Relaxed point defects in ZnAlAsSe (R3m)

Each is one defect in a periodic cell, named by the atoms that it adds and removes. Nearby atoms may have rearranged, and its site needn't be the most stable one. Unless it was free, the lattice is the bulk crystal's, which may come from another functional.

Bi in place of one Se atom (Al12As12BiSe11Zn12, charge +1, atomic moments summing to 1.4 μB), relaxed in r2SCAN:
48
Lattice="-8.0216 2.3156 -6.543 -2.0054 -8.1047 -6.543 -10.027 1.1578 6.543" pbc="T T T"
As -10.014 -5.784 -10.593
Al -10.03 -3.446 -9.883
Se -14.025 -3.476 -7.456
Se -6.012 -3.473 -7.458
Se -4.037 -6.932 -7.439
Se -10.017 -3.471 -7.44
Se -8.024 -0.025 -7.439
Zn -12.029 -4.627 -6.581
Zn -8.006 -4.624 -6.586
Zn -15.898 -4.802 -6.505
Zn -4.021 -4.617 -6.529
Zn -10.049 -1.173 -6.541
Zn -6.015 -1.173 -6.533
Zn -8.259 2.182 -6.425
As -16.027 -4.641 -4.089
As -12.059 -4.605 -4.144
As -7.976 -4.608 -4.148
As -4.01 -4.625 -4.117
As -14.033 -1.16 -4.142
As -10.024 -1.152 -4.123
As -6.009 -1.167 -4.12
As -18.046 -1.143 -4.085
As -12.024 2.309 -4.124
Al -10.013 -5.79 -3.632
Al -5.996 -5.805 -3.352
Al -16.026 -2.31 -3.358
Al -12.026 -2.293 -3.351
Al -8.022 -2.296 -3.35
Al -14.012 1.143 -3.352
Al -14.023 -5.806 -3.337
Al -4.006 -2.315 -3.339
Al -10.038 1.149 -3.328
Al -5.992 1.136 -3.342
Se -12.089 -2.256 -0.915
Se -8.019 -2.31 -0.912
Se -4.01 -2.32 -0.902
Se -14.018 1.079 -0.916
Se -10.019 1.159 -0.891
Se -6.006 1.161 -0.898
Bi -9.997 -5.77 -0.819
Zn -6.022 -3.478 -0.01
Zn -10.107 -3.266 0.044
Zn -12.027 0.007 0.011
Zn -8.014 -0.005 -0.037
Zn -4.033 -0.018 0.002
As -12.031 -0.002 2.428
As -8.009 -0.046 2.397
Al -10.033 -1.141 3.207

Bi in place of one Se atom (Al12As12BiSe11Zn12, charge +3, atomic moments summing to 1.4 μB), relaxed in r2SCAN:
48
Lattice="-8.0216 2.3156 -6.543 -2.0054 -8.1047 -6.543 -10.027 1.1578 6.543" pbc="T T T"
As -10.008 -5.781 -10.637
Al -10.06 -3.462 -9.884
Se -4.066 -6.931 -7.465
Se -8.034 -0.061 -7.468
Se -10.01 -3.489 -7.431
Se -6.008 -3.473 -7.428
Se -13.995 -3.445 -7.442
Zn -12.007 -4.64 -6.581
Zn -8.008 -4.624 -6.569
Zn -15.745 -4.811 -6.462
Zn -4.02 -4.63 -6.526
Zn -10.069 -1.187 -6.549
Zn -6.021 -1.172 -6.53
Zn -14.013 -1.141 -6.523
Zn -8.352 2.119 -6.473
As -16.065 -4.624 -4.082
As -12.069 -4.595 -4.112
As -7.978 -4.61 -4.087
As -4.016 -4.623 -4.12
As -18.048 -1.186 -4.08
As -14.03 -1.157 -4.113
As -10.023 -1.153 -4.135
As -6.008 -1.172 -4.123
As -12.025 2.313 -4.135
Al -10.031 -5.797 -3.74
Al -14.039 -5.829 -3.365
Al -5.983 -5.819 -3.351
Al -8.028 -2.277 -3.354
Al -10.049 1.143 -3.363
Al -16.016 -2.306 -3.326
Al -12.016 -2.276 -3.342
Al -4.018 -2.323 -3.334
Al -13.994 1.148 -3.344
Al -6.021 1.116 -3.343
Se -12.063 -2.289 -0.909
Se -7.973 -2.295 -0.904
Se -4.004 -2.314 -0.903
Se -14.032 1.114 -0.911
Se -10.009 1.17 -0.908
Se -6.019 1.179 -0.891
Bi -10.048 -5.796 -0.777
Zn -12.017 0.011 -0.009
Zn -8.017 0.023 -0.048
Zn -4.057 -0.025 -0.007
Zn -10.028 -3.119 0.085
As -8.007 -0.057 2.422
As -12.046 -0.011 2.402
Al -10.059 -1.142 3.176

Bi in place of one Se atom (Al12As12BiSe11Zn12, charge +2, atomic moments summing to 0.7 μB), relaxed in r2SCAN:
48
Lattice="-8.0216 2.3156 -6.543 -2.0054 -8.1047 -6.543 -10.027 1.1578 6.543" pbc="T T T"
As -9.994 -5.772 -10.632
Al -10.033 -3.445 -9.89
Se -4.056 -6.927 -7.448
Se -14.014 -3.474 -7.435
Se -10.009 -3.48 -7.431
Se -6.019 -3.478 -7.435
Se -8.028 -0.044 -7.449
Zn -12.018 -4.628 -6.579
Zn -8.012 -4.626 -6.561
Zn -15.887 -4.813 -6.532
Zn -4.021 -4.62 -6.524
Zn -14.039 -1.16 -6.54
Zn -10.06 -1.178 -6.545
Zn -6.017 -1.175 -6.527
Zn -8.299 2.159 -6.475
As -16.036 -4.635 -4.104
As -12.06 -4.593 -4.113
As -7.977 -4.611 -4.081
As -4.012 -4.623 -4.113
As -18.045 -1.152 -4.095
As -14.038 -1.163 -4.13
As -6.008 -1.169 -4.116
As -10.023 -1.149 -4.128
As -12.022 2.311 -4.13
Al -10.027 -5.801 -3.735
Al -5.993 1.132 -3.351
Al -10.033 1.153 -3.357
Al -14.035 -5.815 -3.347
Al -5.979 -5.82 -3.333
Al -16.033 -2.314 -3.345
Al -12.024 -2.271 -3.336
Al -8.027 -2.275 -3.335
Al -4.009 -2.316 -3.335
Al -13.992 1.136 -3.338
Se -8.008 -2.303 -0.895
Se -4.012 -2.32 -0.899
Se -12.092 -2.249 -0.906
Se -14.011 1.068 -0.908
Se -9.995 1.175 -0.905
Se -6.014 1.175 -0.891
Bi -9.997 -5.765 -0.783
Zn -10.105 -3.243 0.023
Zn -12.002 0.016 0.004
Zn -8.012 0.002 -0.042
Zn -4.048 -0.023 -0.005
As -7.999 -0.056 2.42
As -12.033 -0.002 2.418
Al -10.046 -1.145 3.196

Bi in place of one Se atom (Al24As24BiSe23Zn24, charge -1), relaxed in r2SCAN:
96
Lattice="12.0324 6.9469 0 12.0324 -6.9469 0 -4.0108 4.6313 -13.086" pbc="T T T"
Zn 13.942 8.05 -13.052
Zn 6.099 1.106 -13.045
Zn 4.009 4.727 -13.045
As 8.024 -2.32 -10.671
As 10.032 1.152 -10.665
As 14.045 1.167 -10.673
As 0.003 4.629 -10.675
As 8.011 4.616 -10.676
As 12.027 4.627 -10.659
As 16.041 4.642 -10.681
As 6.016 8.111 -10.667
As 10.02 8.099 -10.667
As 1.952 1.137 -10.623
As 6.052 1.132 -10.613
As 4.008 4.679 -10.609
Al 3.999 0.014 -9.917
Al 8.039 -0.014 -9.86
Al 12.046 0 -9.913
Al -2.001 3.469 -9.902
Al 2.012 3.468 -9.905
Al 6.004 3.464 -9.899
Al 10.023 3.467 -9.898
Al 14.044 3.478 -9.899
Al 18.045 3.478 -9.902
Al 8.017 6.931 -9.914
Al 12.011 6.934 -9.852
Al 4.015 6.969 -9.855
Se 10.029 -3.481 -7.463
Se 3.983 0.014 -7.478
Se 12.063 0.013 -7.48
Se 1.997 3.481 -7.457
Se 6.016 3.463 -7.451
Se 10.021 3.46 -7.455
Se 14.042 3.485 -7.455
Se 18.047 3.48 -7.462
Se 8.015 6.911 -7.482
Se 8.044 -0.02 -7.431
Se 16.05 0.026 -7.419
Se 12.002 6.938 -7.418
Zn 10.075 -1.153 -6.568
Zn 5.983 -1.136 -6.579
Zn 20.045 2.276 -6.586
Zn 14.044 -1.157 -6.541
Zn 0.001 2.319 -6.537
Zn 3.998 2.318 -6.547
Zn 8.017 2.3 -6.536
Zn 12.041 2.32 -6.55
Zn 16.043 2.336 -6.519
Zn 6.015 5.78 -6.541
Zn 10.007 5.774 -6.527
Zn 14.032 5.795 -6.539
As 5.987 -1.143 -4.18
As 10.059 -1.147 -4.169
As 20.049 2.283 -4.186
As 12.028 -4.632 -4.115
As 14.037 -1.155 -4.122
As 18.046 -1.162 -4.123
As 4.006 2.318 -4.127
As 8.018 2.312 -4.114
As 12.035 2.316 -4.129
As 16.048 2.327 -4.105
As 10.019 5.782 -4.113
As 14.034 5.789 -4.122
Al 8.021 -2.318 -3.478
Al 16.042 -2.316 -3.351
Al 2.005 1.157 -3.35
Al 12.032 4.628 -3.351
Al 12.031 -2.317 -3.341
Al 6.012 1.149 -3.347
Al 10.03 1.15 -3.349
Al 14.042 1.16 -3.35
Al 18.055 1.156 -3.345
Al 22.049 1.158 -3.349
Al 8.017 4.626 -3.343
Al 16.048 4.642 -3.338
Bi 8.017 -2.32 -0.866
Se 12.09 -2.327 -0.906
Se 16.037 -2.317 -0.913
Se 14.019 1.144 -0.91
Se 18.007 1.099 -0.91
Se 22.1 1.103 -0.914
Se 2.014 1.158 -0.912
Se 5.985 1.213 -0.909
Se 10.049 1.219 -0.911
Se 8.018 4.637 -0.908
Se 12.03 4.629 -0.914
Se 15.971 4.624 -0.907
Zn 14.06 -3.477 -0.005
Zn 18.036 -3.452 -0.011
Zn 4.019 -0.014 -0.014
Zn 12.004 -0.013 -0.014
Zn 16.015 -0.02 0
Zn 20.056 0.018 -0.021
Zn 10.028 3.501 -0.007
Zn 14.006 3.456 -0.007
Zn 12.054 6.929 -0.012

Bi in place of one Se atom (Al24As24BiSe23Zn24, atomic moments summing to 0.6 μB), relaxed in r2SCAN:
96
Lattice="12.0324 6.9469 0 12.0324 -6.9469 0 -4.0108 4.6313 -13.086" pbc="T T T"
Zn 10.066 1.148 -13.074
Zn 14.024 1.204 -13.076
Zn 11.987 4.603 -13.073
Zn 4.01 4.802 -13.063
Zn 9.98 8.087 -13.077
Zn 6.018 8.156 -13.077
Zn 8.058 11.553 -13.081
As 8.025 -2.316 -10.657
As 1.976 1.15 -10.661
As 10.032 1.157 -10.653
As 14.037 1.171 -10.655
As -0.001 4.632 -10.664
As 8.016 4.626 -10.664
As 12.025 4.631 -10.652
As 16.043 4.639 -10.669
As 6.017 8.12 -10.654
As 10.018 8.106 -10.656
As 6.039 1.146 -10.648
As 4.008 4.678 -10.625
Al 4.007 0.007 -9.913
Al 8.037 -0.007 -9.867
Al 12.039 0.001 -9.892
Al -2.003 3.473 -9.886
Al 2.009 3.477 -9.907
Al 6.009 3.474 -9.899
Al 10.023 3.472 -9.884
Al 14.039 3.483 -9.888
Al 18.049 3.483 -9.883
Al 8.016 6.942 -9.898
Al 12.016 6.941 -9.868
Al 4.013 6.976 -9.858
Se 3.999 0.01 -7.466
Se 12.047 0.005 -7.452
Se 2.003 3.479 -7.46
Se 6.015 3.466 -7.453
Se 8.016 6.928 -7.461
Se 10.029 -3.479 -7.44
Se 8.034 -0.008 -7.425
Se 16.048 0.015 -7.423
Se 10.026 3.468 -7.445
Se 14.038 3.483 -7.448
Se 18.042 3.48 -7.436
Se 12.017 6.944 -7.432
Zn 10.056 -1.158 -6.551
Zn 5.998 -1.139 -6.558
Zn 20.046 2.289 -6.57
Zn 14.044 -1.161 -6.54
Zn 0.012 2.317 -6.539
Zn 4.001 2.321 -6.547
Zn 8.019 2.314 -6.535
Zn 12.041 2.322 -6.542
Zn 16.03 2.323 -6.523
Zn 6.015 5.781 -6.54
Zn 10.014 5.782 -6.532
Zn 14.033 5.794 -6.542
As 12.039 -4.633 -4.117
As 14.042 -1.156 -4.121
As 18.045 -1.165 -4.121
As 5.981 -1.136 -4.122
As 10.061 -1.142 -4.115
As 4.008 2.318 -4.128
As 8.018 2.322 -4.112
As 12.035 2.318 -4.122
As 16.04 2.321 -4.106
As 20.052 2.259 -4.141
As 10.025 5.782 -4.116
As 14.034 5.794 -4.124
Al 8.02 -2.339 -3.574
Al 12.057 -2.328 -3.332
Al 16.043 -2.319 -3.346
Al 18.029 1.141 -3.336
Al 22.081 1.144 -3.339
Al 2.013 1.157 -3.343
Al 6.016 1.181 -3.326
Al 10.027 1.181 -3.333
Al 14.036 1.157 -3.344
Al 8.02 4.636 -3.338
Al 12.035 4.631 -3.348
Al 16.023 4.627 -3.331
Se 12.116 -2.312 -0.902
Se 16.038 -2.314 -0.91
Se 18.002 1.081 -0.905
Se 22.108 1.093 -0.907
Se 2.013 1.16 -0.906
Se 5.974 1.234 -0.895
Se 10.059 1.237 -0.9
Se 14.022 1.152 -0.906
Se 8.017 4.643 -0.903
Se 12.029 4.634 -0.911
Se 15.951 4.633 -0.903
Bi 8.016 -2.301 -0.788
Zn 10.177 -3.547 -0.007
Zn 4.012 -0.004 0.001
Zn 12.016 0.001 0.001
Zn 20.059 0.011 -0.005
Zn 17.889 3.387 -0.019
